Relaxed structures: Cu7In3 with Bi on 2 of 12 In sites

The cell and atoms relaxed within their starting symmetry. The learned potential PET-MAD chose the sites of any additives.

The crystal (Bi2Cu28In10), relaxed in r2SCAN:
{"group": "P-1", "cell": {"a": 6.73, "b": 9.144, "c": 10.11, "alpha": 106.27, "beta": 97.03, "gamma": 90.52}, "sites": [["Bi", "2i", 0.3412, 0.8385, 0.895], ["Cu", "1a", 0, 0, 0], ["Cu", "1b", 0, 0, 0.5], ["Cu", "2i", 0.0256, 0.9892, 0.7478], ["Cu", "2i", 0.0718, 0.7635, 0.0883], ["Cu", "2i", 0.1369, 0.242, 0.7119], ["Cu", "2i", 0.1481, 0.5328, 0.6898], ["Cu", "2i", 0.1554, 0.5731, 0.2281], ["Cu", "2i", 0.2249, 0.4528, 0.4365], ["Cu", "2i", 0.2436, 0.8554, 0.3405], ["Cu", "2i", 0.2765, 0.1508, 0.4127], ["Cu", "2i", 0.2834, 0.1623, 0.9337], ["Cu", "2i", 0.3202, 0.9943, 0.1685], ["Cu", "2i", 0.4381, 0.7081, 0.1354], ["Cu", "2i", 0.4568, 0.6703, 0.6397], ["Cu", "2i", 0.4662, 0.4239, 0.1359], ["In", "2i", 0.0788, 0.7218, 0.5201], ["In", "2i", 0.1453, 0.2655, 0.1852], ["In", "2i", 0.2042, 0.4736, 0.9414], ["In", "2i", 0.3814, 0.0119, 0.6338], ["In", "2i", 0.4758, 0.3596, 0.6224]]}
